Relaxed structures: Pnnm Ti2Se(100) on P63mc CdS(11-20)

2 cells of Ti2Se(100) on 2 of CdS(11-20), with [001] along [0001]; the film is strained by −0.8% and −1.5% in the plane and +0.9% along its normal. The learned potential PET-MAD placed the film on the substrate, for up to three pairs of terminations. DFT then relaxed up to 6 Å on each side of the interface, with the rest of the substrate held and the rest of the film rigid, and the same atoms of each slab alone.

The interface (36 Cd, 36 S, 24 Se and 48 Ti atoms), relaxed in r2SCAN+rVV10:
144
Lattice="6.7608 0 0 0 14.3734 0 0 0 43.2" pbc="T T F"
S 0.743 2.268 6.849
S 0.743 9.455 6.849
S 4.123 4.918 6.853
S 4.123 12.104 6.853
Cd 3.047 2.802 7.468
Cd 6.428 4.382 7.467
Cd 3.047 9.989 7.468
Cd 6.428 11.569 7.467
Cd 6.753 1.165 8.97
Cd 3.371 6.02 8.974
Cd 6.753 8.352 8.97
Cd 3.371 13.207 8.974
S 4.187 1.238 9.071
S 0.806 5.948 9.07
S 4.187 8.425 9.071
S 0.806 13.135 9.07
S 0.809 2.373 11.092
S 4.19 4.813 11.093
S 0.809 9.56 11.092
S 4.19 11.999 11.093
Cd 3.357 2.417 11.164
Cd 6.738 4.767 11.164
Cd 3.357 9.604 11.164
Cd 6.738 11.954 11.164
Cd 0.003 1.198 13.189
S 4.223 1.198 13.189
S 0.842 5.989 13.189
Cd 3.383 5.989 13.189
Cd 0.003 8.384 13.189
S 4.223 8.384 13.189
S 0.842 13.176 13.189
Cd 3.383 13.176 13.189
S 0.842 2.396 15.264
Cd 3.383 2.396 15.264
Cd 0.003 4.791 15.264
S 4.223 4.791 15.264
S 0.842 9.582 15.264
Cd 3.383 9.582 15.264
Cd 0.003 11.978 15.264
S 4.223 11.978 15.264
Cd 0.003 1.198 17.338
S 4.223 1.198 17.338
S 0.842 5.989 17.338
Cd 3.383 5.989 17.338
Cd 0.003 8.384 17.338
S 4.223 8.384 17.338
S 0.842 13.176 17.338
Cd 3.383 13.176 17.338
S 4.263 4.701 19.248
S 0.863 9.665 19.323
Cd 0.017 4.707 19.381
Cd 3.397 9.594 19.432
Cd 0.003 12.017 19.449
S 0.857 2.287 19.494
Cd 3.422 2.347 19.467
S 4.209 12.057 19.497
Cd 3.417 6.026 21.25
Cd 6.639 8.288 21.175
Cd 3.199 13.544 21.249
Cd 6.512 0.897 21.264
S 0.869 5.984 21.355
S 4.175 8.457 21.513
S 4.152 1.422 21.734
S 0.792 13.041 21.681
Cd 4.181 4.104 23.005
S 0.753 9.273 23.434
Cd 0.639 6.289 23.907
Cd 4.232 7.009 23.885
Cd 0.709 11.743 24.029
S 4.112 11.248 24.788
S 5.787 3.64 25.001
S 2.431 3.675 24.998
Se 4.101 0.285 25.222
Ti 2.409 9.546 25.238
Ti 5.824 9.543 25.232
Se 0.724 0.199 25.281
Ti 2.499 12.768 26.016
Ti 5.706 12.771 26.018
Ti 2.427 6.31 26.241
Ti 5.78 6.315 26.228
Ti 2.4 1.694 26.545
Ti 5.805 1.685 26.551
Ti 0.729 4.106 26.563
Ti 4.104 4.088 26.617
Se 0.729 8.223 26.695
Se 4.103 8.246 26.708
Ti 0.725 10.875 27.124
Ti 4.107 10.855 27.257
Ti 0.724 13.985 27.902
Ti 4.1 13.996 27.892
Se 0.723 2.27 28.369
Se 4.102 2.258 28.371
Ti 4.101 6.377 28.545
Ti 0.725 6.376 28.552
Ti 2.414 8.698 28.598
Ti 5.796 8.698 28.593
Ti 2.407 4.193 28.915
Ti 5.801 4.191 28.917
Ti 2.41 12.141 29.248
Ti 5.797 12.14 29.249
Se 0.723 10.284 29.716
Ti 2.409 1.026 29.805
Ti 5.796 1.025 29.805
Se 4.103 10.282 29.754
Se 2.414 6.484 30.442
Se 5.793 6.483 30.438
Se 0.723 13.67 30.562
Se 4.103 13.674 30.56
Se 2.413 3.087 31.248
Se 5.793 3.087 31.248
Ti 0.724 8.207 31.182
Ti 4.104 8.207 31.182
Ti 0.722 4.977 31.755
Ti 4.102 4.977 31.755
Ti 0.724 11.394 32.041
Ti 4.104 11.394 32.041
Ti 0.722 1.531 32.415
Ti 4.103 1.531 32.415
Ti 2.413 13.588 32.469
Ti 5.793 13.588 32.469
Se 2.414 9.481 32.596
Se 5.795 9.481 32.596
Ti 2.413 6.877 33.111
Ti 5.794 6.877 33.111
Ti 2.412 3.757 33.746
Ti 5.792 3.757 33.746
Ti 2.413 11.362 34.3
Ti 5.793 11.362 34.3
Se 2.413 1.038 34.401
Se 5.793 1.038 34.401
Ti 0.724 8.999 34.442
Ti 4.105 8.999 34.442
Ti 0.72 13.5 34.7
Ti 4.101 13.5 34.7
Ti 0.723 5.702 35.045
Ti 4.104 5.702 35.045
Ti 0.723 2.587 35.458
Ti 4.103 2.587 35.458
Se 2.413 7.571 35.736
Se 5.793 7.571 35.736
Se 0.722 11.18 36.081
Se 4.102 11.18 36.081
Se 2.414 4.21 36.408
Se 5.794 4.21 36.408

The strained slab of Pnnm Ti2Se(100) alone (24 Se and 48 Ti atoms), relaxed in r2SCAN+rVV10:
72
Lattice="6.7608 0 0 0 14.3734 0 0 0 25.6" pbc="T T F"
Se 0.716 0.153 7.178
Se 4.096 0.153 7.178
Ti 2.406 9.868 7.481
Ti 5.787 9.868 7.481
Ti 2.406 12.737 8.031
Ti 5.786 12.737 8.031
Ti 2.406 6.237 8.291
Ti 5.787 6.237 8.291
Ti 0.716 4.096 8.446
Ti 4.096 4.096 8.446
Ti 2.406 1.635 8.469
Ti 5.786 1.635 8.469
Se 0.716 8.241 8.535
Se 4.097 8.241 8.535
Ti 0.716 10.889 9.21
Ti 4.096 10.889 9.21
Ti 0.716 14.006 9.858
Ti 4.096 14.006 9.858
Se 0.716 2.276 10.286
Se 4.096 2.276 10.286
Ti 0.716 6.379 10.456
Ti 4.096 6.379 10.456
Ti 2.406 8.711 10.509
Ti 5.787 8.711 10.51
Ti 2.406 4.183 10.786
Ti 5.786 4.183 10.786
Ti 2.406 12.157 11.24
Ti 5.787 12.157 11.24
Ti 2.406 1.039 11.744
Ti 5.787 1.039 11.744
Se 0.716 10.272 11.688
Se 4.097 10.272 11.688
Se 2.406 6.474 12.369
Se 5.787 6.474 12.369
Se 0.716 13.696 12.512
Se 4.096 13.696 12.512
Ti 0.717 8.207 13.12
Ti 4.097 8.207 13.12
Se 2.406 3.088 13.187
Se 5.786 3.088 13.187
Ti 0.715 4.977 13.693
Ti 4.095 4.977 13.693
Ti 0.717 11.394 13.98
Ti 4.097 11.394 13.98
Ti 0.715 1.531 14.353
Ti 4.096 1.531 14.353
Ti 2.406 13.588 14.407
Ti 5.787 13.588 14.407
Se 2.407 9.481 14.534
Se 5.788 9.481 14.534
Ti 2.406 6.878 15.049
Ti 5.787 6.878 15.049
Ti 2.405 3.757 15.684
Ti 5.786 3.757 15.684
Ti 2.406 11.362 16.238
Ti 5.786 11.362 16.238
Se 2.406 1.038 16.34
Se 5.786 1.038 16.34
Ti 0.717 8.999 16.38
Ti 4.098 8.999 16.38
Ti 0.714 13.5 16.639
Ti 4.094 13.5 16.639
Ti 0.716 5.702 16.983
Ti 4.097 5.702 16.983
Ti 0.716 2.588 17.396
Ti 4.096 2.588 17.396
Se 2.406 7.571 17.674
Se 5.786 7.571 17.674
Se 0.715 11.18 18.019
Se 4.095 11.18 18.019
Se 2.407 4.211 18.346
Se 5.787 4.211 18.346

The interface (36 Cd, 36 S, 24 Se and 48 Ti atoms), relaxed in r2SCAN+rVV10:
144
Lattice="6.7608 0 0 0 14.3734 0 0 0 43.2" pbc="T T F"
S 0.743 2.268 6.838
S 4.123 4.918 6.842
S 0.743 9.455 6.838
S 4.123 12.104 6.842
Cd 3.047 2.802 7.456
Cd 6.428 4.382 7.456
Cd 3.047 9.989 7.456
Cd 6.428 11.569 7.456
Cd 6.753 1.165 8.959
Cd 3.371 6.02 8.963
Cd 6.753 8.352 8.959
Cd 3.371 13.207 8.963
S 4.187 1.238 9.059
S 0.806 5.948 9.059
S 4.187 8.425 9.059
S 0.806 13.135 9.059
S 0.809 2.373 11.081
S 4.19 4.813 11.082
S 0.809 9.56 11.081
S 4.19 11.999 11.082
Cd 3.357 2.417 11.152
Cd 6.738 4.767 11.152
Cd 3.357 9.604 11.152
Cd 6.738 11.954 11.152
Cd 0.003 1.198 13.178
S 4.223 1.198 13.178
S 0.842 5.989 13.178
Cd 3.383 5.989 13.178
Cd 0.003 8.384 13.178
S 4.223 8.384 13.178
S 0.842 13.176 13.178
Cd 3.383 13.176 13.178
S 0.842 2.396 15.253
Cd 3.383 2.396 15.253
Cd 0.003 4.791 15.253
S 4.223 4.791 15.253
S 0.842 9.582 15.253
Cd 3.383 9.582 15.253
Cd 0.003 11.978 15.253
S 4.223 11.978 15.253
Cd 0.003 1.198 17.327
S 4.223 1.198 17.327
S 0.842 5.989 17.327
Cd 3.383 5.989 17.327
Cd 0.003 8.384 17.327
S 4.223 8.384 17.327
S 0.842 13.176 17.327
Cd 3.383 13.176 17.327
S 0.843 9.78 19.174
Cd 3.333 9.579 19.327
Cd 3.309 2.428 19.374
S 0.787 2.474 19.367
S 4.206 4.786 19.411
Cd 6.743 4.85 19.366
S 4.278 11.967 19.454
Cd 0.1 12.182 19.663
Cd 3.15 13.508 20.976
S 0.783 6.259 21.302
S 4.247 8.216 21.317
Cd 6.745 8.634 21.3
Cd 3.253 5.805 21.503
S 4.089 1.332 21.561
S 0.762 13.822 21.564
Cd 6.616 1.831 21.728
S 0.812 10.716 22.43
Cd 2.859 9.538 22.787
Cd 6.622 4.362 22.899
S 3.143 4.266 23.601
Cd 3.093 1.551 23.903
Cd 1.047 12.935 24.013
S 6.489 1.473 24.675
Se 6.438 7.01 24.674
Se 3.055 7.177 24.711
S 4.65 13.265 24.89
Ti 4.693 5.235 25.297
Ti 1.471 5.263 25.332
Se 6.422 10.247 25.413
Se 3.042 10.332 25.398
Ti 1.345 8.461 26.138
Ti 4.758 8.462 26.138
Ti 1.38 2.034 26.299
Ti 4.793 2.005 26.305
Ti 3.003 14.12 26.394
Ti 6.431 14.081 26.382
Ti 1.325 11.708 26.649
Se 6.455 3.982 26.721
Ti 4.756 11.7 26.652
Se 3.077 3.901 26.795
Ti 3.065 6.529 27.274
Ti 6.434 6.573 27.309
Ti 3.047 9.701 28.012
Ti 6.441 9.694 28.025
Se 3.047 12.388 28.398
Se 6.431 12.4 28.42
Ti 3.066 2.06 28.601
Ti 6.446 2.09 28.58
Ti 1.372 4.418 28.654
Ti 4.769 4.418 28.651
Ti 1.372 14.291 28.861
Ti 4.738 14.282 28.884
Ti 1.372 7.851 29.333
Ti 4.75 7.851 29.326
Se 3.064 6.004 29.808
Se 6.444 6.008 29.819
Ti 4.746 11.111 29.848
Ti 1.366 11.107 29.854
Se 1.371 2.194 30.489
Se 4.751 2.194 30.489
Se 3.06 9.382 30.63
Se 6.441 9.382 30.63
Ti 3.061 3.925 31.203
Ti 6.441 3.925 31.203
Se 1.369 13.17 31.289
Se 4.75 13.17 31.289
Ti 3.059 0.681 31.789
Ti 6.439 0.681 31.789
Ti 3.062 7.101 32.169
Ti 6.442 7.101 32.169
Ti 1.37 9.271 32.495
Ti 4.75 9.271 32.495
Ti 3.06 11.613 32.457
Ti 6.44 11.613 32.457
Se 1.37 5.209 32.624
Se 4.751 5.209 32.624
Ti 1.37 2.586 33.15
Ti 4.75 2.586 33.15
Ti 1.369 13.824 33.782
Ti 4.749 13.824 33.782
Ti 3.06 4.562 34.374
Ti 6.441 4.562 34.374
Se 1.369 11.091 34.423
Se 4.749 11.091 34.423
Ti 1.367 6.982 34.505
Ti 4.748 6.982 34.505
Ti 3.057 9.129 34.63
Ti 6.438 9.129 34.63
Ti 3.059 1.379 35.091
Ti 6.44 1.379 35.091
Ti 3.059 12.641 35.477
Ti 6.439 12.641 35.477
Se 1.369 3.263 35.775
Se 4.749 3.263 35.775
Se 1.369 14.268 36.444
Se 4.75 14.268 36.444

The strained slab of Pnnm Ti2Se(100) alone (24 Se and 48 Ti atoms), relaxed in r2SCAN+rVV10:
72
Lattice="6.7608 0 0 0 14.3734 0 0 0 25.6" pbc="T T F"
Se 3.064 7.018 6.857
Se 6.444 7.018 6.857
Se 3.064 10.385 7.541
Se 6.444 10.385 7.541
Ti 1.374 5.38 7.818
Ti 4.754 5.38 7.818
Ti 1.374 8.512 8.245
Ti 4.754 8.512 8.245
Ti 1.374 1.905 8.668
Ti 4.754 1.906 8.668
Ti 3.066 14.165 8.841
Ti 6.442 14.165 8.841
Ti 1.373 11.759 8.887
Ti 4.754 11.758 8.887
Se 3.064 3.882 8.972
Se 6.445 3.882 8.972
Ti 3.064 6.586 9.53
Ti 6.444 6.586 9.53
Ti 3.064 9.724 10.202
Ti 6.444 9.724 10.202
Se 3.064 12.357 10.691
Se 6.444 12.357 10.691
Ti 3.064 2.062 10.841
Ti 6.444 2.062 10.841
Ti 1.374 4.425 10.9
Ti 4.754 4.425 10.899
Ti 1.373 14.26 11.169
Ti 4.754 14.26 11.169
Ti 1.374 7.861 11.551
Ti 4.754 7.861 11.551
Se 3.064 5.997 12.047
Se 6.444 5.997 12.047
Ti 1.373 11.092 12.114
Ti 4.754 11.092 12.114
Se 1.374 2.18 12.739
Se 4.754 2.18 12.739
Se 3.064 9.368 12.881
Se 6.444 9.368 12.881
Ti 3.064 3.911 13.453
Ti 6.445 3.911 13.453
Se 1.373 13.157 13.539
Se 4.753 13.157 13.539
Ti 3.062 0.668 14.04
Ti 6.443 0.668 14.04
Ti 3.065 7.087 14.419
Ti 6.445 7.087 14.419
Ti 1.373 9.257 14.746
Ti 4.753 9.257 14.746
Ti 3.063 11.599 14.708
Ti 6.443 11.599 14.708
Se 1.374 5.195 14.875
Se 4.754 5.195 14.875
Ti 1.373 2.572 15.401
Ti 4.754 2.572 15.401
Ti 1.372 13.81 16.032
Ti 4.752 13.81 16.032
Ti 3.064 4.548 16.625
Ti 6.444 4.548 16.625
Se 1.372 11.078 16.674
Se 4.752 11.078 16.674
Ti 1.371 6.969 16.756
Ti 4.751 6.969 16.756
Ti 3.061 9.115 16.881
Ti 6.441 9.115 16.881
Ti 3.063 1.365 17.341
Ti 6.443 1.365 17.341
Ti 3.062 12.627 17.727
Ti 6.443 12.627 17.727
Se 1.372 3.249 18.026
Se 4.752 3.249 18.026
Se 1.373 14.254 18.695
Se 4.753 14.254 18.695
